Relaxed crystal structures

Ra3WO6 (Fm-3m), relaxed in r2SCAN:
{"group": "Fm-3m", "cell": {"a": 9.026}, "sites": [["Ra", "4a", 0, 0, 0], ["Ra", "8c", 0.25, 0.25, 0.25], ["W", "4b", 0.5, 0.5, 0.5], ["O", "24e", 0.2868, 0, 0]]}

Sr3WO6 (Fm-3m), relaxed in r2SCAN:
{"group": "Fm-3m", "cell": {"a": 8.499}, "sites": [["Sr", "4a", 0, 0, 0], ["Sr", "8c", 0.25, 0.25, 0.25], ["W", "4b", 0.5, 0.5, 0.5], ["O", "24e", 0.2751, 0, 0]]}

Ba3MoO6 (Fm-3m), relaxed in r2SCAN:
{"group": "Fm-3m", "cell": {"a": 8.837}, "sites": [["Ba", "4a", 0, 0, 0], ["Ba", "8c", 0.25, 0.25, 0.25], ["Mo", "4b", 0.5, 0.5, 0.5], ["O", "24e", 0.2832, 0, 0]]}

Ra3MoO6 (Fm-3m), relaxed in r2SCAN:
{"group": "Fm-3m", "cell": {"a": 9.011}, "sites": [["Ra", "4a", 0, 0, 0], ["Ra", "8c", 0.25, 0.25, 0.25], ["Mo", "4b", 0.5, 0.5, 0.5], ["O", "24e", 0.2868, 0, 0]]}

BaZrO3 (Pm-3m), relaxed in HSEsol:
{"group": "Pm-3m", "cell": {"a": 4.161}, "sites": [["Ba", "1a", 0, 0, 0], ["Zr", "1b", 0.5, 0.5, 0.5], ["O", "3c", 0, 0.5, 0.5]]}

Ba3WO6 (Fm-3m), relaxed in HSEsol:
{"group": "Fm-3m", "cell": {"a": 8.758}, "sites": [["Ba", "4a", 0, 0, 0], ["Ba", "8c", 0.25, 0.25, 0.25], ["W", "4b", 0.5, 0.5, 0.5], ["O", "24e", 0.2828, 0, 0]]}
